Relaxed surfaces of Y3InCN (P63mc)

Miller indices refer to the conventional cell with roughly a = 3.6 Å, c = 21.7 Å. A slab's termination, or an adsorbate's site, needn't be the most stable one. Unless it was free, the lattice is the bulk crystal's, which may come from another functional.

A (0001) slab (2 C, 2 In, 2 N and 6 Y atoms, net moment 0.5 μB), relaxed in r2SCAN with the first 6 atoms held:
12
Lattice="3.5642 0 0 -1.7821 3.0866 0 0 0 34.4814" pbc="T T F"
Y 0 0 13.134
C 0 2.058 14.545
Y 1.782 1.029 15.866
In 0 0 18.615
Y 1.782 1.029 21.321
N 0 2.058 22.455
In 0 0 7.709
Y 0 2.058 10.357
N 1.782 1.029 11.476
Y 0 0 24.024
C 1.782 1.029 25.548
Y 0 2.058 26.74

A (0001) slab (2 C, 2 In, 2 N and 6 Y atoms, net moment 1.2 μB), relaxed in r2SCAN with the first 5 atoms held:
12
Lattice="3.5642 0 0 -1.7821 3.0866 0 0 0 34.5241" pbc="T T F"
Y 1.782 1.029 13.16
In 0 0 15.909
Y 1.782 1.029 18.615
N 0 2.058 19.749
Y 0 0 21.393
Y 0 2.058 7.66
N 1.782 1.029 8.749
Y 0 0 10.436
C 0 2.058 11.817
C 1.782 1.029 22.836
Y 0 2.058 24.118
In 0 0 26.88

A (10-10) slab (8 C, 8 In, 8 N and 24 Y atoms, net moment 3.5 μB), relaxed in r2SCAN:
48
Lattice="3.5642 0 0 0 21.9301 0 0 0 30.7332" pbc="T T F"
In 0 5.454 8.082
Y 1.782 2.703 8.746
Y 1.782 8.138 8.871
C 0 1.632 9.816
N 0 9.198 9.813
In 1.782 5.531 10.73
Y 1.782 10.876 10.824
Y 1.782 0.15 10.893
C 0 12.223 11.745
Y 0 2.918 11.84
Y 0 8.12 11.88
N 0 20.601 11.979
Y 1.782 13.672 12.582
N 1.782 9.343 12.794
Y 1.782 19.357 12.765
C 1.782 1.594 12.859
Y 0 11.023 13.804
In 0 16.534 13.79
Y 0 0.152 13.884
In 0 5.613 14.101
C 1.782 12.498 14.727
N 1.782 20.415 14.84
Y 1.782 8.286 14.916
Y 1.782 2.851 14.981
Y 0 13.816 15.752
Y 0 19.251 15.818
N 0 9.45 15.894
C 0 1.533 16.006
In 1.782 16.578 16.632
Y 1.782 11.117 16.849
Y 1.782 0.058 16.929
In 1.782 5.569 16.943
C 0 12.56 17.874
N 0 20.308 17.939
Y 0 8.392 17.968
Y 0 2.707 18.151
N 1.782 9.636 18.754
Y 1.782 13.883 18.893
Y 1.782 19.085 18.854
C 1.782 1.258 18.989
Y 0 11.115 19.84
Y 0 21.841 19.909
In 0 16.496 20.003
C 1.782 12.597 20.917
N 1.782 20.163 20.921
Y 0 19.103 21.862
Y 0 13.668 21.987
In 1.782 16.419 22.651

A (10-11) slab (8 C, 8 In, 8 N and 24 Y atoms, net moment 2.8 μB), relaxed in r2SCAN with the first 28 atoms held:
48
Lattice="3.5642 0 0 1.7821 22.1463 0 0 0 30.7089" pbc="T T F"
Y 3.564 7.602 12.103
C 1.782 0.748 12.177
In 1.782 15.924 12.235
C 3.564 11.75 12.686
Y 1.782 21.354 12.999
N 1.782 8.581 13.279
In 3.564 4.635 13.763
N 3.564 19.583 13.789
Y 1.782 12.915 13.889
Y 1.782 1.77 14.399
Y 3.564 10.066 14.527
Y 1.782 18.316 14.65
C 3.564 0.318 15.233
Y 1.782 7.172 15.159
In 3.564 15.494 15.291
C 1.782 11.319 15.743
Y 3.564 20.924 16.056
N 3.564 8.151 16.336
In 1.782 4.205 16.82
N 1.782 19.153 16.845
Y 3.564 12.485 16.946
Y 3.564 1.34 17.455
Y 1.782 9.636 17.584
Y 3.564 17.886 17.706
Y 3.564 6.741 18.216
In 1.782 15.063 18.348
C 3.564 22.034 18.29
C 3.564 10.889 18.799
In 3.564 5.399 8.168
Y 1.782 2.523 8.298
C 3.564 1.272 9.173
Y 1.782 8.037 9.187
Y 3.564 21.777 10.026
N 3.564 8.971 10.252
In 1.782 5.079 10.764
N 1.782 20.14 10.921
Y 3.564 2.228 11.357
Y 1.782 10.564 11.554
Y 3.564 18.832 11.569
Y 1.782 20.555 19.052
N 1.782 7.89 19.243
N 3.564 18.683 19.847
Y 1.782 12.07 19.973
Y 3.564 9.16 20.508
Y 1.782 17.457 20.636
In 3.564 14.669 21.283
C 1.782 10.542 21.84
Y 3.564 11.502 22.91

A (10-12) slab (8 C, 8 In, 8 N and 24 Y atoms, net moment 1.1 μB), relaxed in r2SCAN with the first 24 atoms held:
48
Lattice="3.5642 0 0 0 22.7824 0 0 0 29.6682" pbc="T T F"
In 0 3.67 11.869
N 1.782 7.645 11.919
In 1.782 15.061 11.869
Y 1.782 0.745 12.114
C 0 21.976 12.747
Y 1.782 11.857 13.105
Y 0 8.949 13.355
Y 1.782 20.34 13.355
Y 1.782 5.996 13.592
N 0 18.478 13.9
Y 1.782 17.108 14.583
C 1.782 10.028 14.727
In 1.782 2.833 14.84
In 0 14.225 14.84
N 0 6.808 14.89
Y 0 22.691 15.085
C 1.782 21.14 15.718
Y 0 11.021 16.076
Y 1.782 8.112 16.326
Y 0 19.503 16.326
Y 0 5.159 16.564
N 1.782 17.642 16.871
Y 0 16.272 17.554
C 0 9.191 17.699
Y 1.782 7.507 7.883
N 0 8.272 8.951
Y 0 1.497 9.148
In 1.782 4.373 9.088
C 1.782 0.096 9.846
Y 0 21.163 10.439
Y 1.782 9.746 10.501
Y 0 6.752 10.722
N 1.782 19.404 11.137
Y 0 18.036 11.596
C 0 10.679 11.766
In 0 1.974 17.483
N 1.782 6.211 17.733
In 1.782 13.415 17.846
Y 1.782 21.745 18.124
C 0 20.158 18.621
Y 1.782 10.187 19.018
Y 0 7.225 19.147
Y 1.782 18.628 19.226
N 0 16.749 19.786
Y 1.782 15.413 20.412
C 1.782 8.436 20.672
In 0 12.583 20.672
Y 0 9.235 21.853
